Relaxed surfaces of TiCoSb (F-43m)

Miller indices refer to the conventional cell with roughly a = 5.9 Å. A slab's termination, or an adsorbate's site, needn't be the most stable one. Unless it was free, the lattice is the bulk crystal's, which may come from another functional.

A (110) slab (5 Co, 5 Sb and 5 Ti atoms), relaxed in r2SCAN:
15
Lattice="4.1384 0 0 0 5.8526 0 0 0 22.9769" pbc="T T F"
Sb 0 3.041 7.147
Ti 0 0.076 7.517
Co 2.069 1.486 7.543
Ti 2.069 2.835 9.352
Co 0 4.397 9.397
Sb 2.069 5.773 9.467
Co 2.069 1.41 11.488
Sb 0 2.901 11.488
Ti 0 5.832 11.488
Sb 2.069 5.773 13.509
Ti 2.069 2.835 13.625
Co 0 4.397 13.579
Co 2.069 1.486 15.434
Ti 0 0.076 15.46
Sb 0 3.041 15.829

A (110) slab with H added as an adsorbate (10 Co, 1 H, 10 Sb and 10 Ti atoms, net moment 1 μB), relaxed in r2SCAN with the first 18 atoms held:
31
Lattice="4.1384 5.8526 0 -4.1384 5.8526 0 0 0 22.9769" pbc="T T F"
Sb 0 3.041 5.897
Sb 0 8.894 5.897
Ti 0 0.076 6.267
Ti 0 5.928 6.267
Co -2.069 7.339 6.293
Co 2.069 7.339 6.293
Co 0 4.397 8.147
Ti -2.069 8.687 8.102
Ti 2.069 8.687 8.102
Co 0 10.25 8.147
Sb -2.069 5.773 8.217
Sb 2.069 5.773 8.217
Sb 0 2.901 10.238
Ti 0 5.832 10.238
Co -2.069 7.263 10.238
Co 2.069 7.263 10.238
Sb 0 8.754 10.238
Ti 0 11.685 10.238
Co -0.003 4.37 12.328
Sb -2.069 5.793 12.251
Sb 2.069 5.78 12.289
Ti -2.07 8.725 12.345
Co 0.003 10.223 12.328
Ti 2.069 8.705 12.367
Ti -4.103 5.817 14.3
Ti -0.035 5.816 14.301
Co 2.069 7.253 14.306
Co -2.071 7.2 14.374
Sb 0.014 2.938 14.507
Sb -0.014 8.791 14.509
H -2.05 5.882 15.259

A (110) slab with S added as an adsorbate (10 Co, 1 S, 10 Sb and 10 Ti atoms), relaxed in r2SCAN with the first 18 atoms held:
31
Lattice="4.1384 5.8526 0 -4.1384 5.8526 0 0 0 22.9769" pbc="T T F"
Sb 0 3.041 5.897
Sb 0 8.894 5.897
Ti 0 0.076 6.267
Ti 0 5.928 6.267
Co -2.069 7.339 6.293
Co 2.069 7.339 6.293
Co 0 4.397 8.147
Ti -2.069 8.687 8.102
Ti 2.069 8.687 8.102
Co 0 10.25 8.147
Sb -2.069 5.773 8.217
Sb 2.069 5.773 8.217
Sb 0 2.901 10.238
Ti 0 5.832 10.238
Co -2.069 7.263 10.238
Co 2.069 7.263 10.238
Sb 0 8.754 10.238
Ti 0 11.685 10.238
Co -0.022 4.369 12.33
Sb -2.069 5.816 12.255
Sb 2.069 5.787 12.315
Ti -2.069 8.755 12.323
Co 0.022 10.221 12.33
Ti 2.069 8.711 12.36
Co 2.069 7.224 14.343
Co -2.069 7.294 14.291
Sb -0.002 2.857 14.432
Ti -0.063 5.73 14.398
Sb 0.001 8.71 14.431
Ti 0.063 11.583 14.398
S -2.068 5.655 15.74

A (110) slab with S added as an adsorbate (10 Co, 1 S, 10 Sb and 10 Ti atoms), relaxed in r2SCAN with the first 18 atoms held:
31
Lattice="4.1384 5.8526 0 -4.1384 5.8526 0 0 0 22.9769" pbc="T T F"
Sb 0 3.041 5.897
Sb 0 8.894 5.897
Ti 0 0.076 6.267
Ti 0 5.928 6.267
Co -2.069 7.339 6.293
Co 2.069 7.339 6.293
Co 0 4.397 8.147
Ti -2.069 8.687 8.102
Ti 2.069 8.687 8.102
Co 0 10.25 8.147
Sb -2.069 5.773 8.217
Sb 2.069 5.773 8.217
Sb 0 2.901 10.238
Ti 0 5.832 10.238
Co -2.069 7.263 10.238
Co 2.069 7.263 10.238
Sb 0 8.754 10.238
Ti 0 11.685 10.238
Co 0.001 4.401 12.343
Sb -2.071 5.777 12.263
Sb 2.075 5.777 12.264
Co 0.001 10.214 12.333
Ti -2.075 8.695 12.376
Ti 2.078 8.694 12.374
Ti 0.006 0.179 14.195
Ti 0.002 5.877 14.237
Co -2.044 7.371 14.189
Co 2.051 7.369 14.188
Sb 0.006 8.817 14.474
Sb 0.002 3.055 14.592
S 0.062 10.743 16.132

A (100) slab (6 Co, 6 Sb and 6 Ti atoms), relaxed in r2SCAN:
18
Lattice="5.8526 0 0 0 5.8526 0 0 0 23.479" pbc="T T F"
Co 1.463 4.389 7.681
Sb 3.06 0.131 8.703
Sb 5.719 2.796 8.703
Ti 2.807 3.044 8.902
Ti 0.12 5.735 8.902
Co 1.463 1.463 10.295
Co 4.389 4.389 10.299
Ti 2.915 0 11.739
Sb 5.844 0 11.739
Ti 0.011 2.926 11.739
Sb 2.935 2.926 11.739
Co 4.389 1.463 13.18
Co 1.463 4.389 13.184
Ti 0.12 0.117 14.577
Ti 2.807 2.809 14.577
Sb 5.719 3.057 14.776
Sb 3.06 5.722 14.776
Co 1.463 1.463 15.798

A (100) slab with H added as an adsorbate (12 Co, 1 H, 12 Sb and 12 Ti atoms), relaxed in r2SCAN with the first 22 atoms held:
37
Lattice="5.8526 5.8526 0 -5.8526 5.8526 0 0 0 23.479" pbc="T T F"
Co -4.389 4.389 6.431
Co 1.463 4.389 6.431
Sb -0.133 2.796 7.453
Sb -2.793 5.983 7.453
Sb 3.06 5.983 7.453
Sb -0.133 8.648 7.453
Ti 2.807 3.044 7.652
Ti -5.733 5.735 7.652
Ti 0.12 5.735 7.652
Ti 2.807 8.896 7.652
Co 1.463 1.463 9.045
Co -1.463 4.389 9.049
Co 4.389 4.389 9.049
Co 1.463 7.316 9.045
Sb -2.918 2.926 10.489
Ti 0.011 2.926 10.489
Ti -2.937 5.853 10.489
Sb -0.008 5.853 10.489
Ti 2.915 5.853 10.489
Sb 5.844 5.853 10.489
Sb -2.918 8.779 10.489
Ti 0.011 8.779 10.489
Co 1.463 4.391 11.924
Co -1.461 7.316 11.921
Co 4.367 7.325 11.935
Co 1.473 10.219 11.938
Ti 2.855 2.856 13.335
Ti 0.11 5.96 13.327
Ti 2.807 8.663 13.328
Ti -5.781 5.922 13.402
Sb -0.093 3.034 13.497
Sb 3.034 5.729 13.511
Sb -2.816 5.761 13.497
Sb -0.126 8.884 13.511
Co 1.372 1.371 14.575
Co 1.446 7.299 14.567
H 0.313 0.313 15.277

A (100) slab with H added as an adsorbate (12 Co, 1 H, 12 Sb and 12 Ti atoms), relaxed in r2SCAN with the first 22 atoms held:
37
Lattice="5.8526 5.8526 0 -5.8526 5.8526 0 0 0 23.479" pbc="T T F"
Co -4.389 4.389 6.431
Co 1.463 4.389 6.431
Sb -0.133 2.796 7.453
Sb -2.793 5.983 7.453
Sb 3.06 5.983 7.453
Sb -0.133 8.648 7.453
Ti 2.807 3.044 7.652
Ti -5.733 5.735 7.652
Ti 0.12 5.735 7.652
Ti 2.807 8.896 7.652
Co 1.463 1.463 9.045
Co -1.463 4.389 9.049
Co 4.389 4.389 9.049
Co 1.463 7.316 9.045
Sb -2.918 2.926 10.489
Ti 0.011 2.926 10.489
Ti -2.937 5.853 10.489
Sb -0.008 5.853 10.489
Ti 2.915 5.853 10.489
Sb 5.844 5.853 10.489
Sb -2.918 8.779 10.489
Ti 0.011 8.779 10.489
Co 1.465 4.399 11.93
Co -1.454 7.318 11.927
Co 4.38 7.313 11.927
Co 1.461 10.233 11.93
Ti 0.119 5.969 13.331
Ti 2.807 8.663 13.331
Ti 2.793 2.795 13.373
Ti -5.72 5.983 13.373
Sb -0.124 3.048 13.481
Sb -2.802 5.731 13.481
Sb 3.061 5.721 13.52
Sb -0.134 8.911 13.52
Co 1.463 1.463 14.579
Co 1.463 7.316 14.561
H 1.463 1.463 16.105

A (100) slab with S added as an adsorbate (12 Co, 1 S, 12 Sb and 12 Ti atoms), relaxed in r2SCAN with the first 22 atoms held:
37
Lattice="5.8526 5.8526 0 -5.8526 5.8526 0 0 0 23.479" pbc="T T F"
Co -4.389 4.389 6.431
Co 1.463 4.389 6.431
Sb -0.133 2.796 7.453
Sb -2.793 5.983 7.453
Sb 3.06 5.983 7.453
Sb -0.133 8.648 7.453
Ti 2.807 3.044 7.652
Ti -5.733 5.735 7.652
Ti 0.12 5.735 7.652
Ti 2.807 8.896 7.652
Co 1.463 1.463 9.045
Co -1.463 4.389 9.049
Co 4.389 4.389 9.049
Co 1.463 7.316 9.045
Sb -2.918 2.926 10.489
Ti 0.011 2.926 10.489
Ti -2.937 5.853 10.489
Sb -0.008 5.853 10.489
Ti 2.915 5.853 10.489
Sb 5.844 5.853 10.489
Sb -2.918 8.779 10.489
Ti 0.011 8.779 10.489
Co -1.466 1.468 11.912
Co -4.385 4.386 11.915
Co 1.482 4.349 11.955
Co -1.503 7.333 11.951
Ti 2.811 2.813 13.348
Ti -5.762 5.941 13.346
Ti 2.883 8.737 13.33
Sb -0.121 3.009 13.5
Sb -2.841 5.734 13.5
Sb 3.016 5.799 13.454
Ti 0.006 5.857 13.507
Sb -0.054 8.865 13.454
Co 1.415 1.415 14.574
Co 1.403 7.254 14.661
S 0.123 5.971 15.791
